Relaxed structures from a DFT study of these cases:
- Sn on Ga's site with added H near the interface of amorphous HfO2 on amorphous InGaZnO4
- Sn on Ga's site near the interface of amorphous HfO2 on amorphous InGaZnO4

They can include metastable forms and reference structures, such as a clean host or a free molecule. Learned potentials proposed many of the starting structures, and made any amorphous part.

A periodic cell (Ga19HHf40In20O160SnZn20, charge +2), relaxed in r2SCAN:
261
Lattice="11 0 0 0 11 0 0 0 26.3517" pbc="T T T"
O 7.83 1.081 0.071
O 6.013 8.442 0.098
In 1.701 9.357 0.207
O 4.386 5.713 0.436
O 5.165 0.127 0.457
Ga 0.878 4.371 0.694
O 3.413 8.316 0.657
In 9.526 2.191 0.818
O 10.396 5.635 0.904
Zn 5.231 2.046 0.954
O 0.177 8.02 1.143
Zn 6.928 7.492 1.523
O 7.603 9.799 1.543
O 7.184 5.455 1.582
In 4.871 9.598 1.809
In 9.691 9.634 1.83
In 1.912 1.086 1.881
O 0.779 10.316 1.903
O 0.754 2.871 1.973
O 1.815 5.4 2.002
Zn 7.271 0.646 2.059
In 3.581 6.655 2.107
O 3.664 2.224 2.182
Ga 8.976 5.518 2.184
O 8.743 7.463 2.229
O 6.534 2.468 2.438
O 9.277 0.866 2.546
Ga 0.615 6.815 2.484
O 9.195 3.68 2.62
Zn 6.084 4.313 2.662
O 5.301 7.739 2.767
Zn 2.925 3.844 2.863
O 3.274 10.51 2.87
O 1.985 7.847 3.152
O 5.865 10.908 3.369
O 4.518 4.943 3.489
Ga 1.735 9.665 3.538
Zn 4.317 1.072 3.693
In 0.082 3.9 3.738
O 10.418 5.979 3.658
Zn 8.013 2.617 3.826
O 10.14 9.355 4.009
O 1.268 0.613 4.111
O 7.584 5.924 4.436
In 8.871 7.629 4.365
In 10.161 0.554 4.465
O 1.958 3.957 4.571
In 5.616 7.031 4.7
Ga 6.781 10.346 4.83
O 7.064 8.575 5.02
O 3.531 6.661 5.114
O 8.133 0.624 5.199
O 10.207 2.686 5.163
O 6.916 3.23 5.283
O 3.787 1.905 5.383
In 3.664 4.6 5.55
O 1.882 9.335 5.465
Ga 7.355 4.873 5.939
Zn 10.979 9.129 6.01
In 2.052 0.703 6.082
Zn 5.479 2.144 6.161
Ga 2.679 7.834 6.179
O 5.891 0.038 6.306
O 9.75 7.702 6.316
O 5.686 5.599 6.359
O 10.885 10.985 6.416
Ga 10.71 2.899 6.911
O 4.38 8.401 6.875
Ga 7.777 0.938 7.04
O 1.419 6.954 7.285
O 8.516 5.145 7.408
Sn 10.38 6.249 7.428
Ga 4.795 10.094 7.448
O 1.092 1.88 7.649
O 3.493 4.33 7.608
O 0.278 4.516 7.552
O 9.224 2.133 7.732
Zn 5.247 6.911 7.724
O 3.111 10.803 7.7
O 6.526 2.158 7.786
O 8.48 10.529 8.014
H 7.685 6.659 8.159
Zn 1.985 5.321 8.292
In 10.42 0.323 8.456
O 7.059 7.282 8.586
O 0.623 9.54 8.828
In 7.945 3.411 8.917
O 5.723 10.335 9
Zn 2.108 2.209 9.22
Ga 4.495 4.364 9.22
Ga 2.383 10.002 9.248
In 7.542 9.233 9.286
O 4.502 6.285 9.356
O 10.267 6.782 9.362
Zn 5.604 1.297 9.477
O 4.041 2.605 9.616
O 6.283 4.461 9.916
O 3.619 8.82 9.943
Ga 10.916 8.45 10.146
O 2.262 5.455 10.21
O 2.234 0.428 10.343
O 7.26 1.935 10.32
O 10.15 0.914 10.396
O 9.13 3.954 10.555
Ga 3.096 7.106 10.638
O 9.235 9.084 10.608
In 6.298 6.535 10.662
Ga 9.681 5.689 10.776
O 1.393 2.717 10.962
O 6.43 8.673 11.002
O 1.387 7.96 11.137
Ga 4.876 9.768 11.087
O 5.115 0.582 11.312
In 8.41 0.621 11.415
O 8.214 6.455 11.547
Zn 0.701 0.619 11.585
In 3.471 1.792 11.628
Zn 6.818 3.272 11.732
Ga 1.71 4.367 11.682
O 0.001 5.206 11.943
O 4.516 6.72 11.923
O 3.525 3.883 12.132
In 9.898 3.233 12.471
O 0.211 9.93 12.542
In 8.613 8.433 12.59
O 4.189 9.357 12.762
O 7.988 2.145 12.914
Ga 4.458 5.187 12.918
Ga 1.047 8.336 13.01
O 7.997 10.456 13.027
O 6.21 4.526 13.075
O 10.8 1.54 13.187
O 2.656 0.975 13.341
O 10.385 7.473 13.388
O 2.012 6.68 13.463
Zn 5.496 8.233 13.504
O 1.192 3.896 13.592
Zn 7.772 5.755 13.731
O 7.192 7.568 13.779
O 9.39 4.592 13.996
Zn 10.314 10.718 13.992
Hf 0.231 5.71 14.149
Zn 3.303 10.285 14.173
Hf 1.449 2.1 14.483
Hf 7.424 0.947 14.636
O 4.275 5.498 14.731
O 1.844 8.853 14.739
O 5.657 2.245 15.051
Hf 2.989 7.118 15.279
O 4.703 8.214 15.319
Hf 5.677 4.215 15.422
O 8.983 10.875 15.385
O 0.677 0.311 15.517
O 8.426 2.347 15.731
O 7.347 5.185 15.665
O 6.09 10.82 15.724
O 2.892 2.619 15.839
O 1.651 5.636 15.841
O 0.095 2.794 15.918
O 10.197 6.009 15.917
O 3.355 10.719 16.066
Hf 9.191 4.256 16.208
Hf 4.523 1.255 16.52
Hf 10.004 1.164 16.582
Hf 1.298 9.727 16.725
Hf 5.833 9.038 16.783
O 7.513 8.054 16.913
O 2.393 7.851 17.132
O 10.799 8.258 17.129
O 5.375 4.274 17.337
Hf 1.766 3.359 17.476
Hf 0.593 6.41 17.454
O 10.881 4.334 17.653
O 10.474 10.603 17.826
O 5.08 7.401 17.905
O 5.846 1.468 18.028
O 8.3 4.625 17.965
Hf 9.034 8.761 18.13
Hf 6.744 6.111 18.155
O 9.328 1.997 18.295
O 3.464 2.276 18.255
O 2.243 10.259 18.352
O 5.095 9.92 18.526
O 1.023 1.974 18.639
O 2.11 5.143 18.557
O 7.953 10.409 18.556
Hf 3.539 8.496 19.005
Hf 5.202 3.211 19.148
O 8.108 7.193 19.191
Hf 9.821 3.801 19.312
O 10.585 6.121 19.32
Hf 9.653 0.438 19.636
Hf 6.301 0.254 19.739
Hf 2.548 0.847 19.668
O 5.84 5.287 19.701
O 1.66 7.769 19.679
O 9.972 8.905 19.977
O 6.833 2.506 20.149
O 4.55 1.283 20.365
Hf 1.384 5.764 20.375
O 0.493 0.175 20.608
O 8.637 4.806 20.557
O 2.978 9.927 20.61
O 0.426 4.031 20.723
O 4.26 7.6 20.652
O 9.678 2.216 20.753
O 4.145 3.841 20.778
O 8.097 0.18 20.919
Hf 9.258 6.733 20.904
Hf 0.795 9.125 21.021
O 2.26 1.996 21.372
O 5.967 9.938 21.441
Hf 4.669 5.726 21.575
Hf 7.51 3.559 21.708
O 0.163 7.033 21.75
O 7.876 7.852 21.846
Hf 0.371 2.236 21.854
O 2.547 5.943 21.99
Hf 4.165 9.241 22.238
Hf 4.109 2.343 22.302
O 6.509 5.226 22.282
Hf 7.874 9.797 22.388
O 2.062 8.701 22.605
O 10.042 9.566 22.57
O 4.011 0.242 22.828
O 6.147 2.429 22.866
O 8.966 5.702 22.875
O 5.072 7.417 23.089
O 8.698 2.928 23.223
O 4.147 4.299 23.197
Hf 1.52 6.972 23.439
O 0.604 0.826 23.452
O 0.405 3.409 23.503
Hf 7.247 6.75 23.544
O 8.502 0.156 24.018
O 7.256 8.781 24.125
O 3.253 2.139 24.294
Hf 9.708 4.431 24.3
Hf 10.386 10.435 24.352
Hf 7.307 1.994 24.537
O 3.931 9.288 24.5
O 6.106 0.312 24.55
O 0.088 6.042 24.616
O 2.941 6.35 24.711
Hf 4.112 0.259 24.849
O 5.871 5.865 24.859
O 0.585 8.65 24.887
Hf 1.201 2.086 24.988
Hf 4.003 4.363 25.157
O 8.463 6.373 25.284
Hf 4.563 7.446 25.27
O 8.278 3.585 25.596
O 5.585 3.093 25.712
Hf 7.257 10.047 25.786
O 10.789 0.829 25.923
O 10.759 3.382 25.904
Hf 10.133 7.296 25.87
O 9.29 9.292 25.919
O 2.272 3.704 26.017
O 2.371 0.411 26.122
Zn 6.902 4.847 26.127

A periodic cell (Ga19HHf40In20O160SnZn20, charge +2), relaxed in r2SCAN:
261
Lattice="11 0 0 0 11 0 0 0 26.3517" pbc="T T T"
O 7.85 1.056 0.048
O 6.044 8.431 0.11
In 1.737 9.346 0.201
O 5.186 0.093 0.458
O 4.408 5.736 0.454
Ga 0.899 4.399 0.685
O 3.437 8.294 0.696
In 9.492 2.215 0.824
Zn 5.224 2.026 0.937
O 10.398 5.647 0.857
O 0.214 8.019 1.11
O 7.641 9.803 1.54
O 7.204 5.484 1.644
Zn 6.979 7.55 1.573
In 4.829 9.598 1.832
In 9.719 9.644 1.798
O 0.765 10.354 1.829
In 1.907 1.094 1.873
Zn 7.254 0.62 2.049
O 0.851 2.938 2
O 1.857 5.447 1.956
O 3.685 2.192 2.175
Ga 9.02 5.552 2.183
In 3.652 6.639 2.214
O 6.601 2.458 2.317
O 8.788 7.491 2.272
Ga 0.673 6.833 2.459
O 9.229 0.966 2.648
O 9.238 3.713 2.583
Zn 6.081 4.253 2.628
Zn 2.873 3.804 2.821
O 5.384 7.783 2.816
O 3.215 10.514 2.852
O 1.982 7.888 3.174
O 4.489 4.864 3.403
O 5.864 10.886 3.41
Ga 1.603 9.695 3.543
O 10.468 5.979 3.606
Zn 4.267 1.022 3.697
Zn 8.114 2.519 3.739
In 0.075 3.888 3.765
O 10.316 9.392 3.878
O 1.218 0.701 4.086
In 9.139 7.674 4.396
In 10.185 0.462 4.578
O 1.961 4.013 4.576
O 7.735 6.014 4.607
In 5.812 7.164 4.764
O 3.676 6.755 4.917
Ga 6.839 10.369 4.852
O 6.854 3.148 5.094
O 7.307 8.639 5.125
O 10.161 2.721 5.201
O 8.186 0.614 5.273
O 3.752 1.893 5.377
O 2.065 9.512 5.405
In 3.667 4.691 5.473
Ga 7.256 4.738 5.837
Ga 2.931 8.008 5.965
In 2.039 0.738 6.061
Zn 5.469 2.107 6.085
O 5.632 5.529 6.229
O 5.915 0.052 6.315
O 10.072 7.642 6.293
O 10.996 10.859 6.513
O 4.695 8.375 6.712
Zn 0.47 8.949 6.744
Ga 10.61 3.129 6.936
Ga 7.764 0.981 7.08
H 7.661 7.992 7.064
O 8.235 4.836 7.429
O 1.832 7.512 7.359
Ga 4.839 10.066 7.441
O 0.003 4.874 7.465
O 1.033 2.068 7.562
O 3.436 4.871 7.603
Sn 9.558 6.318 7.607
Zn 4.845 6.626 7.608
O 3.134 10.754 7.677
O 6.465 2.189 7.752
O 9.202 2.198 7.776
O 7.773 7.562 7.94
Zn 1.715 5.705 8.077
O 8.464 10.622 8.106
In 10.398 0.451 8.455
O 0.555 9.569 8.86
In 7.79 3.398 8.995
O 5.716 10.341 9.017
Zn 1.968 2.287 9.18
Ga 2.354 10.021 9.207
In 7.54 9.218 9.277
Zn 5.489 1.36 9.405
Ga 4.172 4.533 9.408
O 4.652 6.47 9.446
O 10.279 6.79 9.42
O 3.894 2.684 9.493
O 3.565 8.888 9.979
O 6.099 4.432 10.092
O 2.409 5.434 10.11
Ga 10.883 8.487 10.209
O 2.099 0.477 10.256
O 7.155 1.906 10.331
O 10.095 0.963 10.43
O 9.1 3.972 10.547
Ga 3.109 7.168 10.639
O 9.2 9.113 10.648
Ga 9.686 5.687 10.819
In 6.249 6.463 10.871
O 6.403 8.613 10.93
O 1.33 2.771 10.952
Ga 4.89 9.797 11.036
O 1.363 7.908 11.147
O 4.998 0.633 11.216
In 8.337 0.598 11.394
In 3.355 1.809 11.549
O 8.22 6.48 11.541
Zn 0.643 0.595 11.587
Ga 1.707 4.407 11.66
Zn 6.677 3.234 11.775
O 0.033 5.223 11.937
O 4.432 6.74 12.011
O 3.528 3.912 12.054
In 9.851 3.192 12.431
O 0.174 9.886 12.518
In 8.617 8.444 12.625
O 4.263 9.438 12.753
O 7.928 2.134 12.899
Ga 4.38 5.188 12.984
Ga 1.034 8.302 13.027
O 7.882 10.439 13.004
O 6.156 4.559 13.112
O 10.78 1.533 13.187
O 2.598 0.975 13.288
O 10.372 7.45 13.408
O 2.001 6.655 13.479
Zn 5.497 8.287 13.541
O 1.223 3.892 13.588
O 7.166 7.537 13.742
Zn 7.776 5.736 13.775
O 9.393 4.563 13.968
Zn 10.346 10.709 13.999
Zn 3.291 10.309 14.146
Hf 0.229 5.673 14.163
Hf 1.438 2.102 14.484
Hf 7.394 0.922 14.628
O 1.849 8.852 14.717
O 4.23 5.461 14.792
O 5.632 2.23 15.056
Hf 2.977 7.116 15.299
O 4.699 8.197 15.333
O 8.971 10.854 15.344
Hf 5.67 4.196 15.442
O 0.663 0.298 15.502
O 8.4 2.322 15.725
O 7.349 5.159 15.67
O 6.073 10.798 15.725
O 2.877 2.603 15.842
O 1.633 5.628 15.848
O 0.065 2.78 15.907
O 10.176 5.978 15.917
O 3.327 10.719 16.043
Hf 9.186 4.223 16.222
Hf 4.512 1.236 16.532
Hf 9.98 1.142 16.567
Hf 1.295 9.725 16.73
Hf 5.838 9.017 16.803
O 7.515 8.025 16.912
O 2.384 7.849 17.133
O 10.792 8.241 17.117
O 5.383 4.265 17.355
Hf 1.766 3.349 17.489
Hf 0.576 6.394 17.462
O 10.879 4.315 17.657
O 10.48 10.591 17.803
O 5.083 7.388 17.916
O 5.845 1.456 18.028
O 8.3 4.602 17.971
Hf 9.033 8.74 18.134
Hf 6.746 6.094 18.175
O 9.331 1.976 18.288
O 3.464 2.266 18.256
O 2.244 10.259 18.347
O 5.089 9.915 18.521
O 7.949 10.39 18.532
O 2.105 5.137 18.558
O 1.023 1.971 18.652
Hf 3.536 8.489 19.022
Hf 5.205 3.195 19.162
O 8.113 7.18 19.202
Hf 9.825 3.773 19.321
O 10.581 6.116 19.322
Hf 9.671 0.411 19.634
Hf 6.308 0.245 19.742
Hf 2.554 0.835 19.681
O 5.846 5.273 19.717
O 1.658 7.763 19.68
O 9.977 8.939 19.963
O 6.84 2.491 20.151
O 4.554 1.274 20.365
Hf 1.384 5.761 20.383
O 0.512 0.165 20.606
O 8.639 4.781 20.559
O 2.994 9.917 20.605
O 0.424 4.027 20.725
O 4.261 7.588 20.658
O 9.691 2.19 20.754
O 4.148 3.83 20.788
O 8.106 0.163 20.9
Hf 9.259 6.7 20.923
Hf 0.791 9.119 21.035
O 2.265 1.992 21.373
O 5.976 9.929 21.436
Hf 4.67 5.716 21.593
Hf 7.505 3.546 21.721
O 0.166 7.029 21.748
O 7.891 7.841 21.847
Hf 0.378 2.228 21.863
O 2.548 5.932 21.994
Hf 4.176 9.224 22.249
Hf 4.111 2.336 22.315
O 6.513 5.215 22.289
Hf 7.888 9.79 22.385
O 2.079 8.692 22.597
O 10.062 9.561 22.562
O 4.018 0.221 22.828
O 6.144 2.414 22.858
O 8.968 5.69 22.875
O 5.083 7.403 23.094
O 8.684 2.932 23.246
O 4.154 4.296 23.21
O 0.612 0.823 23.451
O 0.394 3.403 23.508
Hf 7.245 6.747 23.547
Hf 1.538 6.97 23.451
O 8.506 0.142 23.995
O 7.255 8.776 24.115
O 3.251 2.121 24.279
Hf 9.709 4.428 24.32
Hf 10.388 10.44 24.355
O 6.109 0.308 24.548
O 3.93 9.271 24.522
Hf 7.287 2.002 24.559
O 0.094 6.038 24.593
O 2.954 6.351 24.718
Hf 4.113 0.249 24.848
O 5.881 5.85 24.87
O 0.605 8.65 24.873
Hf 1.205 2.085 24.994
Hf 4.031 4.371 25.175
O 8.469 6.365 25.28
Hf 4.577 7.435 25.319
O 8.276 3.589 25.628
O 5.587 3.064 25.687
Hf 7.256 10.04 25.779
O 10.774 0.843 25.916
O 10.773 3.382 25.922
Hf 10.153 7.299 25.853
O 9.296 9.283 25.9
O 2.287 3.707 26.003
O 2.376 0.413 26.104
Zn 6.954 4.912 26.168

A periodic cell (Ga19HHf40In20O160SnZn20, charge +2), relaxed in r2SCAN:
261
Lattice="11 0 0 0 11 0 0 0 26.3517" pbc="T T T"
O 7.842 1.054 0.047
O 6.03 8.433 0.119
In 1.723 9.348 0.204
O 5.169 0.094 0.458
O 4.401 5.729 0.46
Ga 0.878 4.413 0.681
O 3.417 8.291 0.709
In 9.479 2.224 0.826
Zn 5.199 2.03 0.934
O 10.374 5.652 0.877
O 0.217 8.014 1.125
O 7.622 9.805 1.55
O 7.195 5.518 1.648
Zn 6.969 7.59 1.612
In 4.797 9.609 1.839
In 9.697 9.629 1.816
O 0.737 10.357 1.833
In 1.878 1.099 1.864
Zn 7.233 0.631 2.028
O 0.825 2.946 1.994
O 1.841 5.462 1.954
O 3.656 2.197 2.163
Ga 9.001 5.575 2.217
In 3.644 6.631 2.218
O 6.595 2.478 2.286
O 8.787 7.513 2.299
Ga 0.663 6.841 2.489
O 9.216 3.729 2.599
Zn 6.071 4.271 2.596
O 9.208 0.976 2.654
Zn 2.836 3.811 2.798
O 5.347 7.792 2.83
O 3.184 10.526 2.863
O 1.969 7.89 3.229
O 4.473 4.83 3.393
O 5.831 10.932 3.385
Ga 1.562 9.71 3.545
O 10.456 5.995 3.641
Zn 4.233 1.052 3.694
Zn 8.082 2.52 3.726
In 0.047 3.887 3.77
O 10.32 9.389 3.903
O 1.2 0.72 4.093
In 9.113 7.687 4.445
In 10.168 0.469 4.584
O 1.931 4.015 4.558
O 7.716 6.013 4.578
In 5.793 7.179 4.785
Ga 6.814 10.388 4.811
O 3.665 6.682 4.92
O 7.275 8.663 5.012
O 6.816 3.151 5.077
O 10.145 2.712 5.21
O 8.167 0.618 5.267
O 3.738 1.958 5.382
O 2.026 9.525 5.405
In 3.677 4.598 5.45
Ga 7.243 4.739 5.807
Ga 2.859 7.98 5.855
In 2.026 0.743 6.062
Zn 5.473 2.083 6.086
O 5.881 0.046 6.279
O 5.66 5.576 6.28
O 9.933 7.685 6.416
O 10.984 10.854 6.519
O 4.639 8.365 6.649
Zn 0.438 8.936 6.768
Ga 10.599 3.103 6.941
Ga 7.771 0.95 7.078
O 1.808 7.459 7.289
O 8.263 4.79 7.375
Ga 4.823 10.04 7.402
O 0.009 4.838 7.486
Zn 4.554 6.607 7.537
O 1.033 2.057 7.567
O 3.42 4.84 7.585
O 6.476 2.156 7.748
Sn 9.575 6.264 7.677
O 3.134 10.764 7.67
O 9.202 2.163 7.787
H 7.064 6.982 7.831
Zn 1.7 5.678 8.098
O 8.483 10.574 8.078
In 10.408 0.429 8.465
O 7.727 7.209 8.5
O 0.577 9.546 8.86
In 7.792 3.386 8.983
O 5.728 10.312 8.963
Zn 1.982 2.279 9.178
Ga 2.372 10.021 9.204
In 7.548 9.222 9.274
Zn 5.498 1.328 9.388
Ga 4.191 4.518 9.418
O 4.643 6.461 9.399
O 3.91 2.671 9.478
O 10.368 6.753 9.457
O 3.586 8.877 9.96
O 6.115 4.434 10.07
O 2.418 5.428 10.104
Ga 10.915 8.474 10.227
O 2.106 0.469 10.257
O 7.156 1.9 10.331
O 10.1 0.944 10.433
O 9.098 3.977 10.539
Ga 3.14 7.157 10.641
O 9.219 9.079 10.642
In 6.317 6.498 10.729
Ga 9.693 5.688 10.851
O 6.422 8.641 10.947
O 1.356 2.763 10.953
Ga 4.888 9.776 11.05
O 5.001 0.606 11.19
O 1.406 7.913 11.158
In 8.339 0.598 11.401
In 3.375 1.804 11.544
Zn 0.656 0.587 11.589
O 8.224 6.454 11.6
Ga 1.735 4.398 11.667
Zn 6.708 3.244 11.768
O 0.047 5.193 11.947
O 3.572 3.919 12.018
O 4.506 6.731 11.963
In 9.865 3.188 12.432
O 0.187 9.878 12.52
In 8.638 8.442 12.639
O 4.26 9.406 12.757
O 7.953 2.131 12.898
Ga 4.439 5.191 12.951
Ga 1.06 8.299 13.033
O 7.91 10.441 13.015
O 6.188 4.525 13.13
O 10.81 1.534 13.184
O 2.635 0.971 13.29
O 10.401 7.436 13.396
O 2.028 6.649 13.478
Zn 5.521 8.259 13.525
O 1.276 3.89 13.587
Zn 7.787 5.741 13.751
O 7.204 7.561 13.795
O 9.418 4.557 13.972
Zn 10.366 10.713 14.002
Hf 0.255 5.662 14.164
Zn 3.315 10.297 14.156
Hf 1.47 2.098 14.482
Hf 7.419 0.922 14.639
O 1.862 8.844 14.724
O 4.254 5.463 14.763
O 5.657 2.225 15.061
Hf 2.997 7.104 15.299
O 4.71 8.194 15.324
Hf 5.685 4.194 15.433
O 8.999 10.861 15.354
O 0.687 0.295 15.505
O 8.429 2.325 15.727
O 7.364 5.157 15.657
O 6.097 10.797 15.73
O 2.904 2.602 15.841
O 0.099 2.784 15.903
O 1.654 5.615 15.855
O 10.199 5.98 15.913
O 3.353 10.712 16.048
Hf 9.194 4.232 16.216
Hf 4.528 1.237 16.533
Hf 10.011 1.151 16.575
Hf 1.301 9.715 16.732
Hf 5.842 9.015 16.799
O 7.517 8.024 16.92
O 2.392 7.843 17.133
O 10.799 8.239 17.124
O 5.395 4.267 17.351
Hf 1.775 3.35 17.482
Hf 0.588 6.391 17.465
O 10.883 4.313 17.658
O 10.486 10.589 17.808
O 5.082 7.385 17.913
O 5.852 1.456 18.033
O 8.305 4.609 17.968
Hf 9.037 8.739 18.138
Hf 6.745 6.094 18.177
O 9.337 1.978 18.291
O 3.471 2.269 18.258
O 2.252 10.252 18.346
O 5.096 9.91 18.523
O 7.956 10.39 18.541
O 1.029 1.957 18.628
O 2.109 5.135 18.563
Hf 3.539 8.485 19.021
Hf 5.207 3.198 19.162
O 8.112 7.18 19.206
Hf 9.822 3.779 19.32
O 10.582 6.113 19.323
Hf 9.665 0.412 19.635
Hf 6.306 0.243 19.746
Hf 2.554 0.834 19.677
O 5.844 5.274 19.719
O 1.658 7.761 19.681
O 9.978 8.927 19.97
O 6.84 2.492 20.152
O 4.553 1.272 20.366
Hf 1.383 5.758 20.386
O 0.508 0.164 20.604
O 8.637 4.784 20.561
O 2.989 9.915 20.608
O 0.426 4.021 20.72
O 4.26 7.586 20.661
O 9.685 2.193 20.757
O 4.146 3.83 20.789
O 8.103 0.163 20.907
Hf 9.257 6.705 20.924
Hf 0.792 9.118 21.036
O 2.26 1.99 21.368
O 5.971 9.929 21.441
Hf 4.665 5.715 21.596
Hf 7.502 3.547 21.722
O 0.164 7.027 21.751
Hf 0.373 2.225 21.863
O 7.886 7.843 21.85
O 2.544 5.931 21.999
Hf 4.103 2.335 22.315
O 6.508 5.215 22.292
Hf 4.171 9.224 22.252
Hf 7.884 9.793 22.391
O 2.073 8.691 22.603
O 10.057 9.562 22.569
O 4.01 0.22 22.83
O 6.135 2.412 22.854
O 8.963 5.694 22.877
O 5.078 7.405 23.099
O 4.147 4.294 23.212
O 8.67 2.933 23.254
O 0.601 0.825 23.453
O 0.383 3.405 23.505
Hf 7.237 6.75 23.546
Hf 1.53 6.968 23.457
O 8.497 0.137 24.002
O 7.247 8.774 24.121
O 3.232 2.12 24.278
Hf 9.696 4.43 24.321
Hf 10.378 10.442 24.361
O 3.921 9.272 24.53
O 6.098 0.305 24.55
Hf 7.266 2.008 24.566
O 0.088 6.037 24.608
O 2.948 6.353 24.723
Hf 4.101 0.25 24.85
O 5.872 5.851 24.874
O 0.593 8.649 24.881
Hf 1.192 2.093 24.994
Hf 4.024 4.37 25.177
O 8.463 6.365 25.28
Hf 4.57 7.436 25.326
O 8.26 3.593 25.635
O 5.568 3.048 25.674
Hf 7.244 10.038 25.782
O 10.764 0.853 25.919
O 10.757 3.392 25.92
Hf 10.147 7.298 25.868
O 9.287 9.28 25.915
O 2.273 3.715 26.006
O 2.362 0.41 26.108
Zn 6.976 4.952 26.17
